Relaxed point defects in Cu4LiBeMg9Al5Te20 (P1)

Each is one defect in a periodic cell, named by the atoms that it adds and removes. Nearby atoms may have rearranged, and its site needn't be the most stable one. Unless it was free, the lattice is the bulk crystal's, which may come from another functional.

One Al vacancy (Al9Be2Cu8Li2Mg18Te40, charge -2, atomic moments summing to 0.7 μB), relaxed in r2SCAN+rVV10:
79
Lattice="-0.0036 0.0023 -12.2906 -13.9016 0.0103 -0.0028 -0.0103 13.9193 -0.0039" pbc="T T T"
Cu -5.53 2.838 -12.28
Cu -2.851 8.35 -12.27
Mg -4.167 12.575 -12.278
Cu -13.775 13.906 -12.27
Mg -9.844 1.332 -12.244
Cu -11.1 5.601 -12.247
Mg -12.57 9.783 -12.25
Mg -1.178 4.151 -12.146
Te -4.932 7.523 -10.951
Te -8.98 6.419 -10.935
Te -7.516 2.041 -10.817
Te -3.529 3.467 -10.764
Te -1.932 13.186 -10.791
Te -12.001 0.915 -10.723
Te -12.873 4.755 -10.65
Te -0.897 9.132 -10.731
Te -10.416 10.455 -10.66
Te -6.377 11.937 -10.745
Al -4.218 5.543 -9.322
Mg -13.833 6.915 -9.318
Al -9.72 8.358 -9.265
Mg -5.572 9.707 -9.292
Al -6.965 0.059 -9.19
Mg -8.449 4.19 -9.245
Al -1.399 11.2 -9.165
Mg -11.297 12.726 -9.22
Mg -2.62 1.372 -9.042
Te -10.6 3.387 -7.79
Te -2.18 6.149 -7.798
Te -6.232 5.012 -7.717
Te -11.739 7.813 -7.675
Te -7.693 8.919 -7.667
Te -3.469 10.558 -7.664
Te -9.031 13.423 -7.651
Te -4.927 0.569 -7.618
Te -0.457 1.918 -7.548
Te -13.37 11.87 -7.489
Be -0.12 0.021 -6.177
Cu -9.882 1.507 -6.192
Mg -5.61 2.813 -6.152
Li -1.395 4.009 -6.233
Mg -11.065 5.524 -6.212
Cu -6.92 6.952 -6.154
Mg -2.749 8.317 -6.196
Cu -12.508 9.805 -6.201
Mg -8.339 11.177 -6.189
Cu -4.138 12.529 -6.111
Te -11.926 0.574 -4.822
Te -7.876 2.223 -4.658
Te -0.538 8.96 -4.651
Te -10.538 10.477 -4.65
Te -2.092 13.322 -4.737
Te -13.293 4.971 -4.618
Te -8.884 6.24 -4.632
Te -4.951 7.667 -4.627
Te -6.115 11.734 -4.601
Te -3.453 3.455 -4.54
Al -11.204 12.563 -3.19
Mg -6.966 0.053 -3.144
Al -2.743 1.388 -3.097
Mg -12.518 2.745 -3.138
Mg -1.393 11.148 -3.148
Al -8.361 4.237 -3.013
Al -13.876 6.958 -3.044
Mg -9.702 8.35 -3.034
Al -5.549 9.675 -3.041
Mg -4.18 5.582 -2.918
Te -9.16 13.153 -1.664
Te -13.171 11.951 -1.563
Te -4.817 0.861 -1.548
Te -0.732 1.926 -1.501
Te -10.396 3.608 -1.513
Te -11.86 7.561 -1.466
Te -3.515 10.325 -1.517
Te -1.964 6.369 -1.414
Te -7.49 8.924 -1.407
Te -6.387 4.896 -1.341
Be -6.951 6.931 -0.003
Li -8.407 11.109 -0.046

One interstitial Te atom (Al10Be2Cu8Li2Mg18Te41, charge -2), relaxed in r2SCAN+rVV10:
81
Lattice="-0.0036 0.0023 -12.2906 -13.9016 0.0103 -0.0028 -0.0103 13.9193 -0.0039" pbc="T T T"
Mg -9.782 1.403 -12.273
Li -8.351 11.069 -12.273
Cu -2.735 8.46 -12.238
Mg -4.128 12.638 -12.222
Mg -12.471 9.255 -12.044
Te -8.644 6.419 -11.173
Te -4.844 7.667 -11
Te -3.889 3.609 -10.946
Te -7.554 2.044 -10.821
Te -12.111 6.546 -10.817
Te -11.918 0.617 -10.727
Te -10.372 10.392 -10.665
Te -6.336 11.982 -10.72
Te -1.946 13.391 -10.714
Te -0.948 9.303 -10.586
Te -0.405 3.945 -9.919
Al -10.219 8.01 -9.553
Mg -8.373 4.286 -9.409
Al -4.355 5.646 -9.384
Mg -2.391 1.859 -9.26
Al -6.837 0.117 -9.179
Mg -5.698 9.7 -9.241
Al -1.467 11.37 -9.113
Mg -0.162 7.023 -9.023
Mg -11.121 12.479 -9.035
Al -12.548 2.412 -8.935
Te -7.909 8.844 -7.831
Te -4.733 0.752 -7.729
Te -10.448 3.386 -7.715
Te -6.295 5.052 -7.719
Te -2.467 6.291 -7.664
Te -3.569 10.713 -7.68
Te -8.886 13.453 -7.619
Te -11.863 7.916 -7.412
Te -13.352 11.857 -7.428
Te -0.471 1.681 -7.164
Li -1.425 4.108 -6.368
Mg -8.209 11.109 -6.309
Mg -5.589 2.855 -6.171
Mg -11.178 5.587 -6.178
Cu -6.931 7.091 -6.244
Mg -2.867 8.546 -6.164
Cu -9.82 1.429 -6.098
Cu -4.121 12.715 -6.143
Cu -12.508 9.904 -5.983
Be -13.873 13.702 -5.881
Te -8.863 6.163 -4.771
Te -11.819 0.516 -4.668
Te -13.381 4.922 -4.661
Te -10.422 10.651 -4.708
Te -7.799 2.183 -4.632
Te -3.384 3.438 -4.57
Te -5.002 7.754 -4.636
Te -0.624 9.045 -4.635
Te -6.072 11.809 -4.649
Te -2.071 13.245 -4.633
Mg -9.438 8.451 -3.361
Mg -12.528 2.756 -3.165
Al -13.809 7.014 -3.164
Mg -6.944 0.031 -3.112
Al -2.724 1.375 -3.094
Al -8.332 4.251 -3.081
Al -5.485 9.787 -3.057
Mg -4.057 5.664 -3.035
Mg -1.283 11.162 -2.967
Al -11.129 12.509 -3.013
Te -11.645 7.727 -1.962
Te -4.803 0.869 -1.552
Te -10.391 3.596 -1.576
Te -0.696 1.897 -1.504
Te -6.314 4.966 -1.537
Te -1.871 6.503 -1.458
Te -7.43 8.996 -1.491
Te -3.487 10.404 -1.472
Te -9.079 13.154 -1.537
Te -13.035 11.772 -1.368
Cu -10.627 5.858 -0.475
Cu -5.773 2.863 -0.188
Be -6.706 7.015 -0.162
Mg -1.502 4.135 -0.086
Cu -13.862 13.804 -0.025

One interstitial Te atom (Al10Be2Cu8Li2Mg18Te41, charge -1, atomic moments summing to 0.6 μB), loosely relaxed in r2SCAN+rVV10:
81
Lattice="-0.0036 0.0023 -12.2906 -13.9016 0.0103 -0.0028 -0.0103 13.9193 -0.0039" pbc="T T T"
Mg -9.758 1.434 -12.275
Cu -2.702 8.451 -12.274
Mg -4.184 12.606 -12.259
Cu -13.905 13.927 -12.276
Mg -12.519 9.733 -12.248
Te -8.451 6.571 -11.192
Te -4.781 7.635 -11.02
Te -7.578 2.116 -10.777
Te -3.791 3.529 -10.831
Te -11.922 0.663 -10.742
Te -0.823 9.175 -10.68
Te -10.387 10.316 -10.654
Te -6.4 11.983 -10.749
Te -1.957 13.247 -10.75
Te -11.496 5.978 -10.377
Te -0.164 4.23 -10.099
Mg -8.568 4.391 -9.432
Al -4.314 5.64 -9.342
Al -9.996 8.056 -9.336
Mg -5.691 9.692 -9.313
Al -6.952 0.102 -9.2
Mg -2.659 1.536 -9.177
Mg -13.863 7.019 -9.098
Al -1.412 11.234 -9.143
Mg -11.16 12.468 -9.087
Al -12.549 2.487 -8.978
Te -6.334 5.045 -7.767
Te -7.856 8.852 -7.775
Te -4.891 0.663 -7.672
Te -2.362 6.318 -7.718
Te -3.542 10.646 -7.736
Te -10.474 3.324 -7.61
Te -8.966 13.399 -7.619
Te -11.864 8.008 -7.358
Te -13.366 11.876 -7.441
Te -0.564 1.773 -7.31
Li -1.425 4.172 -6.328
Mg -5.643 2.873 -6.198
Mg -11.168 5.626 -6.183
Cu -6.966 7.014 -6.219
Mg -2.837 8.508 -6.165
Mg -8.297 11.098 -6.235
Cu -4.139 12.616 -6.183
Cu -9.838 1.374 -6.076
Be -0.042 13.773 -5.984
Cu -12.553 9.965 -5.927
Te -11.889 0.559 -4.721
Te -8.894 6.21 -4.695
Te -5.01 7.742 -4.688
Te -6.093 11.806 -4.675
Te -2.109 13.277 -4.715
Te -7.819 2.174 -4.634
Te -3.406 3.422 -4.638
Te -13.354 4.958 -4.636
Te -0.63 9.042 -4.581
Te -10.467 10.581 -4.59
Mg -6.941 0.031 -3.116
Al -2.76 1.379 -3.136
Mg -12.497 2.793 -3.15
Al -8.299 4.245 -3.082
Mg -4.081 5.641 -3.12
Al -13.85 7.003 -3.106
Mg -9.59 8.378 -3.13
Al -5.484 9.78 -3.12
Al -11.139 12.582 -3.076
Mg -1.363 11.2 -3.033
Te -0.723 1.92 -1.557
Te -10.354 3.638 -1.561
Te -11.798 7.662 -1.649
Te -9.112 13.179 -1.558
Te -4.807 0.878 -1.547
Te -6.251 4.92 -1.538
Te -1.957 6.469 -1.493
Te -7.392 9.013 -1.522
Te -3.505 10.388 -1.496
Te -13.124 11.975 -1.476
Cu -10.466 5.877 -0.365
Be -6.572 7.04 -0.302
Cu -5.706 2.855 -0.099
Mg -1.556 4.109 -0.139
Li -8.395 11.056 -0.018

One interstitial Be atom (Al10Be3Cu8Li2Mg18Te40, charge +1, atomic moments summing to 0.4 μB), loosely relaxed in r2SCAN+rVV10:
81
Lattice="-0.0036 0.0023 -12.2906 -13.9016 0.0103 -0.0028 -0.0103 13.9193 -0.0039" pbc="T T T"
Cu -2.868 8.386 -12.277
Mg -12.517 9.78 -12.292
Li -8.274 11.123 -12.282
Cu -0.061 13.9 -12.261
Cu -11.061 5.561 -12.25
Te -8.994 6.424 -10.956
Te -4.946 7.521 -10.996
Te -7.528 2.054 -10.854
Te -11.976 0.704 -10.773
Te -3.597 3.526 -10.831
Te -13.031 4.762 -10.754
Te -0.857 9.119 -10.8
Te -10.343 10.435 -10.7
Te -2.092 13.16 -10.651
Te -6.168 11.98 -10.555
Mg -8.372 4.238 -9.337
Al -4.262 5.576 -9.342
Mg -13.893 6.966 -9.294
Al -9.733 8.338 -9.27
Al -7.041 0.152 -9.156
Mg -2.664 1.536 -9.166
Al -12.479 2.724 -9.18
Mg -5.641 9.53 -9.232
Al -1.254 11.116 -9.147
Mg -11.148 12.563 -9.114
Be -4.159 12.544 -9.048
Te -2.22 6.18 -7.828
Te -4.895 0.659 -7.654
Te -10.445 3.393 -7.681
Te -6.245 5.007 -7.722
Te -11.774 7.811 -7.706
Te -3.437 10.496 -7.725
Te -7.762 8.892 -7.623
Te -9 13.42 -7.571
Te -0.496 1.976 -7.519
Te -13.269 11.866 -7.451
Cu -4.104 12.53 -6.294
Li -1.41 4.171 -6.208
Cu -6.967 6.923 -6.157
Cu -12.434 9.785 -6.167
Be -13.897 13.896 -6.15
Cu -9.874 1.442 -6.101
Mg -11.129 5.606 -6.144
Mg -2.732 8.255 -6.088
Mg -8.31 11.153 -6.128
Mg -5.665 2.9 -6.045
Te -11.907 0.583 -4.769
Te -2.068 13.347 -4.844
Te -4.999 7.666 -4.659
Te -0.5 8.983 -4.667
Te -6.038 11.752 -4.658
Te -7.884 2.184 -4.602
Te -3.426 3.466 -4.571
Te -13.316 4.97 -4.586
Te -8.906 6.218 -4.619
Te -10.511 10.464 -4.601
Al -2.776 1.372 -3.154
Mg -1.377 11.176 -3.197
Mg -6.998 13.91 -3.161
Mg -12.565 2.744 -3.104
Al -5.536 9.686 -3.079
Al -11.221 12.53 -3.145
Al -8.386 4.221 -3.004
Mg -4.218 5.597 -2.957
Al -13.867 7 -3.039
Mg -9.683 8.336 -2.994
Te -4.852 0.882 -1.604
Te -3.487 10.327 -1.57
Te -9.158 13.104 -1.623
Te -0.802 1.907 -1.503
Te -10.44 3.596 -1.51
Te -2.014 6.444 -1.48
Te -11.853 7.527 -1.451
Te -13.217 11.981 -1.518
Te -6.414 4.908 -1.366
Te -7.457 8.957 -1.414
Mg -4.156 12.588 -0.153
Cu -5.564 2.847 -0.061
Mg -9.776 1.358 -0.036
Mg -1.345 4.19 -0.028
Be -6.963 6.942 -0.046

One interstitial Al atom (Al11Be2Cu8Li2Mg18Te40, charge +3), loosely relaxed in r2SCAN+rVV10:
81
Lattice="-0.0036 0.0023 -12.2906 -13.9016 0.0103 -0.0028 -0.0103 13.9193 -0.0039" pbc="T T T"
Cu -2.861 8.385 -12.284
Mg -12.461 9.793 -12.287
Cu -11.052 5.561 -12.242
Te -8.986 6.431 -10.966
Te -4.939 7.514 -11.03
Te -7.555 2.031 -10.878
Te -3.614 3.533 -10.869
Te -13.028 4.763 -10.761
Te -0.847 9.134 -10.828
Te -11.991 0.693 -10.735
Te -10.304 10.455 -10.677
Te -2.045 13.179 -10.59
Te -6.165 11.961 -10.516
Mg -8.41 4.229 -9.364
Al -4.266 5.577 -9.368
Mg -13.851 6.975 -9.307
Al -9.706 8.333 -9.274
Al -12.493 2.745 -9.175
Mg -5.632 9.427 -9.209
Al -7.124 0.181 -9.145
Mg -2.657 1.68 -9.116
Al -1.192 11.043 -9.131
Mg -11.157 12.549 -9.092
Al -4.091 12.563 -8.976
Te -2.212 6.196 -7.881
Te -6.255 4.985 -7.772
Te -10.454 3.388 -7.688
Te -11.751 7.816 -7.716
Te -3.368 10.377 -7.662
Te -4.966 0.752 -7.613
Te -7.747 8.877 -7.605
Te -0.494 1.998 -7.488
Te -9.012 13.402 -7.534
Te -13.303 11.871 -7.437
Cu -4.107 12.525 -6.348
Li -1.405 4.21 -6.221
Mg -11.132 5.603 -6.152
Cu -6.977 6.87 -6.178
Cu -12.436 9.779 -6.195
Cu -9.894 1.451 -6.103
Mg -8.317 11.126 -6.105
Be -0.024 13.902 -6.138
Mg -5.712 3.099 -5.882
Mg -2.668 8.024 -5.907
Te -2.097 13.354 -4.863
Te -11.924 0.578 -4.779
Te -6.021 11.748 -4.684
Te -7.913 2.171 -4.59
Te -13.323 4.995 -4.595
Te -8.91 6.203 -4.626
Te -5.032 7.628 -4.646
Te -0.471 8.992 -4.649
Te -10.536 10.466 -4.608
Te -3.395 3.504 -4.544
Al -2.802 1.374 -3.162
Mg -1.396 11.179 -3.215
Al -11.22 12.538 -3.162
Mg -6.985 13.905 -3.174
Mg -12.563 2.764 -3.138
Al -5.529 9.678 -3.093
Al -8.418 4.216 -2.995
Al -13.835 7.007 -3.016
Mg -9.691 8.323 -3.018
Mg -4.225 5.602 -2.894
Te -4.857 0.876 -1.59
Te -3.484 10.32 -1.573
Te -9.16 13.123 -1.649
Te -0.822 1.943 -1.54
Te -10.468 3.594 -1.505
Te -1.996 6.461 -1.473
Te -13.221 11.955 -1.543
Te -6.441 4.892 -1.36
Te -11.829 7.532 -1.431
Te -7.453 8.945 -1.444
Mg -4.133 12.578 -0.194
Cu -13.772 0.082 -0.138
Mg -9.823 1.351 -0.055
Cu -5.592 2.839 -0.065
Be -6.973 6.935 -0.063
Li -8.373 11.067 -0.121
Mg -1.336 4.211 -0.03

Te in place of one Li atom (Al10Be2Cu8LiMg18Te41, charge -1), loosely relaxed in r2SCAN+rVV10:
80
Lattice="-0.0036 0.0023 -12.2906 -13.9016 0.0103 -0.0028 -0.0103 13.9193 -0.0039" pbc="T T T"
Cu -13.89 0.063 -12.264
Mg -1.353 4.239 -12.269
Cu -2.886 8.395 -12.25
Mg -12.543 9.809 -12.226
Li -8.385 11.094 -12.249
Te -4.973 7.586 -10.969
Te -11.913 0.924 -10.864
Te -12.947 4.97 -10.917
Te -8.966 6.453 -10.937
Te -7.497 2.089 -10.783
Te -3.633 3.549 -10.839
Te -0.915 9.22 -10.772
Te -1.987 13.216 -10.804
Te -6.352 11.985 -10.718
Te -10.433 10.508 -10.6
Al -4.272 5.621 -9.355
Mg -8.405 4.252 -9.26
Mg -0.021 7.03 -9.324
Al -9.7 8.388 -9.253
Mg -5.548 9.752 -9.279
Al -6.911 0.098 -9.161
Al -12.656 2.946 -9.213
Mg -2.644 1.51 -9.123
Al -1.392 11.235 -9.138
Mg -11.307 12.759 -9.077
Te -0.121 0.757 -7.776
Te -0.958 3.428 -7.765
Te -2.282 6.373 -7.84
Te -10.545 3.374 -7.673
Te -6.228 5.027 -7.696
Te -11.723 7.696 -7.718
Te -7.68 8.953 -7.67
Te -4.862 0.64 -7.598
Te -3.461 10.628 -7.645
Te -8.986 13.436 -7.627
Te -13.271 11.555 -7.387
Cu -6.926 6.986 -6.179
Mg -8.304 11.19 -6.166
Cu -9.862 1.424 -6.11
Mg -5.549 2.862 -6.085
Mg -11.197 5.53 -6.065
Mg -2.77 8.442 -6.099
Cu -12.389 9.522 -6.061
Cu -4.105 12.589 -6.101
Be -13.829 13.499 -5.775
Te -11.848 0.548 -4.67
Te -8.902 6.248 -4.686
Te -7.841 2.218 -4.646
Te -3.31 3.493 -4.632
Te -13.453 4.998 -4.604
Te -4.983 7.687 -4.627
Te -0.526 8.98 -4.574
Te -10.483 10.489 -4.607
Te -6.082 11.767 -4.604
Te -2.088 13.289 -4.629
Mg -6.937 0.06 -3.137
Al -2.756 1.468 -3.111
Mg -12.572 2.831 -3.148
Al -8.331 4.27 -3.066
Al -11.137 12.53 -3.071
Mg -4.167 5.548 -2.999
Al -13.865 6.966 -2.996
Mg -9.664 8.341 -3.046
Al -5.558 9.694 -3.047
Mg -1.365 11.137 -3.033
Te -4.816 0.909 -1.558
Te -10.392 3.664 -1.591
Te -9.083 13.134 -1.583
Te -0.755 1.991 -1.497
Te -2.034 6.467 -1.453
Te -11.833 7.639 -1.487
Te -3.546 10.342 -1.508
Te -13.144 12.01 -1.473
Te -6.395 4.952 -1.394
Te -7.499 8.96 -1.409
Mg -9.685 1.461 -0.077
Cu -5.594 2.888 -0.066
Cu -10.956 5.672 -0.082
Be -6.95 6.97 -0.038
Mg -4.188 12.6 -0.036

Te in place of one Li atom (Al10Be2Cu8LiMg18Te41, charge -3), loosely relaxed in r2SCAN+rVV10:
80
Lattice="-0.0036 0.0023 -12.2906 -13.9016 0.0103 -0.0028 -0.0103 13.9193 -0.0039" pbc="T T T"
Li -8.201 11.104 -12.257
Cu -13.796 0.023 -12.205
Mg -9.782 1.329 -12.184
Mg -1.308 4.24 -12.249
Cu -2.934 8.417 -12.25
Mg -12.467 9.84 -12.208
Mg -4.159 12.571 -12.245
Te -5.141 7.462 -11.242
Te -12.864 4.877 -11.024
Te -8.94 6.378 -10.972
Te -7.444 1.951 -10.801
Te -0.879 9.256 -10.826
Te -3.535 3.497 -10.727
Te -10.282 10.493 -10.671
Te -1.92 13.196 -10.748
Te -12.005 0.936 -10.625
Te -6.174 11.74 -10.563
Al -4.501 5.584 -9.458
Mg -0.038 6.968 -9.389
Mg -8.447 4.133 -9.313
Al -9.547 8.377 -9.289
Mg -11.201 12.679 -9.151
Al -6.873 13.864 -9.184
Mg -5.07 9.322 -9.098
Al -1.364 11.22 -9.097
Mg -2.661 1.376 -9.048
Al -12.901 3.168 -8.885
Te -3.051 7.33 -8.338
Te -11.637 7.824 -7.852
Te -10.529 3.326 -7.678
Te -6.346 4.961 -7.7
Te -0.571 4.969 -7.683
Te -7.516 8.888 -7.698
Te -4.918 0.659 -7.58
Te -8.945 13.361 -7.64
Te -13.227 11.703 -7.477
Te -3.352 10.85 -7.443
Te -0.553 1.568 -7.332
Mg -11.85 5.429 -6.448
Cu -12.411 9.632 -6.191
Mg -8.247 11.101 -6.215
Cu -9.834 1.369 -6.144
Mg -5.529 2.877 -6.07
Cu -7.088 6.892 -6.102
Be -13.86 13.611 -6.07
Cu -4.115 12.768 -5.961
Mg -2.815 8.507 -5.936
Te -9.155 6.065 -4.811
Te -11.845 0.494 -4.745
Te -7.804 2.116 -4.683
Te -3.246 3.476 -4.666
Te -10.469 10.446 -4.676
Te -5.061 7.623 -4.599
Te -0.444 8.889 -4.585
Te -6.092 11.755 -4.579
Te -2 13.287 -4.607
Te -13.338 4.835 -4.21
Al -8.364 4.189 -3.167
Mg -9.715 8.211 -3.199
Mg -6.927 0.037 -3.078
Al -2.703 1.45 -3.114
Mg -1.322 11.076 -3.067
Al -11.111 12.482 -3.138
Mg -12.456 2.619 -2.959
Mg -4.141 5.495 -3.004
Al -5.595 9.654 -3.044
Al -13.822 6.928 -2.882
Te -9.106 13.115 -1.569
Te -4.764 0.863 -1.538
Te -10.263 3.513 -1.52
Te -6.412 4.843 -1.485
Te -7.617 8.934 -1.521
Te -3.554 10.347 -1.543
Te -13.111 11.999 -1.502
Te -0.768 1.931 -1.417
Te -2.054 6.47 -1.416
Te -11.777 7.643 -1.433
Cu -10.89 5.587 -0.161
Be -7.067 6.893 -0.244
Cu -5.507 2.86 -0.021

Te in place of one Li atom (Al10Be2Cu8LiMg18Te41, charge -2, atomic moments summing to 0.6 μB), loosely relaxed in r2SCAN+rVV10:
80
Lattice="-0.0036 0.0023 -12.2906 -13.9016 0.0103 -0.0028 -0.0103 13.9193 -0.0039" pbc="T T T"
Cu -0.007 0.027 -12.286
Mg -4.149 12.621 -12.293
Mg -1.315 4.229 -12.21
Cu -2.852 8.403 -12.219
Li -8.468 11.1 -12.169
Mg -12.592 9.773 -12.144
Te -11.875 0.906 -10.957
Te -12.829 5 -11.045
Te -8.956 6.49 -10.96
Te -4.987 7.598 -10.989
Te -7.474 2.1 -10.813
Te -3.616 3.573 -10.784
Te -1.949 13.205 -10.751
Te -6.357 12 -10.737
Te -0.9 9.066 -10.648
Te -10.521 10.562 -10.504
Al -12.545 2.943 -9.325
Mg -8.403 4.269 -9.307
Al -4.325 5.658 -9.325
Al -9.765 8.393 -9.251
Mg -5.579 9.751 -9.288
Al -6.897 0.118 -9.171
Mg -0.144 6.686 -9.166
Al -1.377 11.171 -9.116
Mg -2.427 1.595 -9.034
Mg -11.519 12.887 -8.951
Te -0.736 3.726 -8.007
Te -13.851 0.734 -7.833
Te -10.466 3.329 -7.713
Te -6.294 5.043 -7.696
Te -2.521 6.524 -7.708
Te -11.762 7.59 -7.731
Te -7.72 8.957 -7.68
Te -3.523 10.719 -7.669
Te -8.995 13.423 -7.665
Te -4.822 0.705 -7.649
Te -13.314 11.407 -7.297
Cu -6.962 7.009 -6.17
Mg -8.318 11.202 -6.176
Cu -9.844 1.38 -6.104
Mg -5.544 2.883 -6.111
Mg -11.203 5.442 -6.092
Cu -4.123 12.677 -6.104
Mg -2.889 8.611 -6.039
Cu -12.417 9.373 -6.035
Be -13.816 13.443 -5.839
Te -11.846 0.509 -4.664
Te -7.815 2.198 -4.653
Te -3.28 3.493 -4.682
Te -8.928 6.228 -4.693
Te -13.45 4.948 -4.596
Te -5.047 7.718 -4.577
Te -10.502 10.458 -4.644
Te -6.088 11.784 -4.611
Te -2.074 13.296 -4.645
Te -0.572 8.925 -4.547
Mg -6.917 0.061 -3.121
Al -2.75 1.478 -3.133
Mg -12.559 2.793 -3.132
Al -8.3 4.262 -3.089
Mg -9.656 8.341 -3.072
Al -11.141 12.485 -3.074
Mg -4.141 5.544 -3.029
Al -13.882 6.913 -2.98
Al -5.582 9.732 -3.007
Mg -1.363 11.132 -3.048
Te -10.354 3.663 -1.617
Te -9.073 13.099 -1.599
Te -4.793 0.921 -1.549
Te -0.767 1.989 -1.491
Te -11.842 7.702 -1.534
Te -3.537 10.351 -1.485
Te -13.147 11.964 -1.463
Te -6.375 4.971 -1.411
Te -2.042 6.437 -1.422
Te -7.538 9.004 -1.389
Cu -10.88 5.747 -0.198
Mg -9.636 1.451 -0.124
Cu -5.543 2.929 -0.059
Be -6.949 7.002 -0.059

Te in place of one Cu atom (Al10Be2Cu7Li2Mg18Te41, charge +3), loosely relaxed in r2SCAN+rVV10:
80
Lattice="-0.0036 0.0023 -12.2906 -13.9016 0.0103 -0.0028 -0.0103 13.9193 -0.0039" pbc="T T T"
Mg -1.35 4.161 -12.272
Cu -11.032 5.548 -12.273
Mg -12.581 9.779 -12.267
Cu -2.892 8.373 -12.235
Te -8.954 6.377 -10.991
Te -4.944 7.53 -10.948
Te -11.941 0.742 -10.833
Te -7.468 2.02 -10.815
Te -3.578 3.497 -10.788
Te -12.995 4.769 -10.772
Te -0.91 9.16 -10.753
Te -1.976 13.22 -10.805
Te -10.424 10.389 -10.666
Te -6.402 11.926 -10.743
Mg -0.14 6.903 -9.373
Al -9.574 8.326 -9.351
Mg -8.304 4.208 -9.337
Al -4.275 5.553 -9.336
Mg -5.581 9.708 -9.315
Al -6.912 0.042 -9.193
Mg -2.791 1.386 -9.154
Al -12.487 2.714 -9.2
Al -1.534 11.19 -9.244
Mg -11.046 12.639 -9.199
Te -11.646 7.41 -7.897
Te -2.228 6.117 -7.797
Te -10.423 3.345 -7.727
Te -6.23 5 -7.694
Te -7.68 8.883 -7.655
Te -3.496 10.597 -7.656
Te -13.431 12.154 -7.66
Te -4.925 0.581 -7.587
Te -0.546 1.978 -7.579
Te -8.96 13.435 -7.604
Mg -2.901 8.293 -6.305
Mg -8.146 11.198 -6.266
Li -1.459 4.113 -6.184
Cu -6.884 6.942 -6.159
Te -12.436 9.733 -6.192
Be -0.056 0.117 -6.055
Cu -9.806 1.449 -6.109
Mg -5.629 2.812 -6.121
Cu -4.133 12.554 -6.103
Mg -11.03 5.397 -6.009
Te -11.898 0.639 -4.818
Te -2.077 13.408 -4.793
Te -7.851 2.192 -4.6
Te -3.455 3.466 -4.555
Te -13.345 4.976 -4.62
Te -8.829 6.223 -4.63
Te -4.967 7.669 -4.614
Te -6.059 11.753 -4.564
Te -0.817 8.932 -4.464
Te -10.271 10.576 -4.431
Mg -6.936 0.048 -3.114
Al -2.776 1.427 -3.101
Mg -12.533 2.785 -3.104
Mg -1.478 11.347 -3.063
Al -11.255 12.711 -3.087
Al -8.317 4.217 -3
Al -5.541 9.675 -3.036
Mg -4.207 5.573 -2.948
Al -13.867 6.876 -2.943
Mg -9.633 8.189 -2.9
Te -9.154 13.134 -1.634
Te -4.8 0.856 -1.538
Te -0.752 1.958 -1.527
Te -10.395 3.609 -1.536
Te -3.517 10.319 -1.503
Te -13.192 11.985 -1.522
Te -2.033 6.433 -1.421
Te -11.871 7.535 -1.427
Te -7.456 8.937 -1.378
Te -6.374 4.894 -1.343
Cu -0.019 0.023 -0.019
Mg -9.696 1.413 -0.019
Cu -5.531 2.834 -0.035
Be -6.912 6.925 -0.037
Li -8.403 11.087 -0.029
Mg -4.217 12.556 -0.006

Te in place of one Cu atom (Al10Be2Cu7Li2Mg18Te41, charge +1), loosely relaxed in r2SCAN+rVV10:
80
Lattice="-0.0036 0.0023 -12.2906 -13.9016 0.0103 -0.0028 -0.0103 13.9193 -0.0039" pbc="T T T"
Cu -0.005 0.014 -12.255
Mg -9.714 1.444 -12.281
Mg -1.372 4.144 -12.252
Cu -11.057 5.538 -12.254
Cu -2.91 8.378 -12.244
Te -8.933 6.338 -11.016
Te -4.965 7.522 -10.943
Te -11.913 0.727 -10.792
Te -7.467 2.03 -10.795
Te -0.921 9.169 -10.761
Te -10.387 10.374 -10.757
Te -2.026 13.217 -10.816
Te -3.594 3.495 -10.749
Te -13.023 4.75 -10.744
Te -6.395 11.918 -10.718
Mg -0.137 6.926 -9.351
Al -9.564 8.305 -9.405
Mg -8.332 4.201 -9.3
Al -4.278 5.57 -9.304
Mg -5.565 9.692 -9.282
Al -6.917 0.042 -9.176
Al -12.504 2.698 -9.171
Al -1.564 11.192 -9.234
Mg -11.062 12.532 -9.158
Mg -2.783 1.379 -9.133
Te -11.619 7.466 -7.954
Te -2.253 6.201 -7.772
Te -13.494 12.247 -7.755
Te -10.459 3.367 -7.678
Te -6.245 4.998 -7.67
Te -7.693 8.888 -7.671
Te -4.919 0.563 -7.568
Te -3.489 10.548 -7.623
Te -8.961 13.425 -7.602
Te -0.577 2.035 -7.533
Te -11.738 10.104 -6.752
Li -1.461 4.192 -6.18
Cu -6.936 6.949 -6.152
Mg -8.206 11.176 -6.214
Be -0.077 0.112 -6.071
Cu -9.827 1.432 -6.106
Mg -5.62 2.803 -6.111
Mg -2.746 8.348 -6.09
Cu -4.092 12.532 -6.094
Mg -11.125 5.471 -6.011
Te -11.907 0.602 -4.809
Te -2.052 13.355 -4.75
Te -7.858 2.185 -4.607
Te -13.378 4.974 -4.558
Te -8.884 6.219 -4.626
Te -4.992 7.67 -4.638
Te -0.558 8.946 -4.564
Te -6.043 11.746 -4.58
Te -3.443 3.442 -4.547
Te -10.199 10.557 -4.33
Mg -6.957 0.019 -3.126
Al -2.766 1.386 -3.093
Mg -12.559 2.763 -3.11
Mg -1.446 11.123 -3.143
Al -11.267 12.655 -3.074
Al -8.34 4.213 -3.009
Mg -4.213 5.586 -2.968
Al -0.096 6.971 -2.976
Al -5.56 9.659 -3.041
Mg -9.727 8.157 -2.862
Te -4.826 0.867 -1.552
Te -9.177 13.185 -1.609
Te -0.758 1.936 -1.496
Te -10.419 3.608 -1.54
Te -3.55 10.327 -1.505
Te -13.237 11.992 -1.519
Te -6.374 4.874 -1.367
Te -2.081 6.39 -1.383
Te -11.958 7.492 -1.397
Te -7.487 8.905 -1.394
Be -6.914 6.9 -0.056
Li -8.359 11.105 -0.08
Cu -5.53 2.838 -0.027
Mg -12.589 9.779 -0.005
Mg -4.247 12.564 -0.029
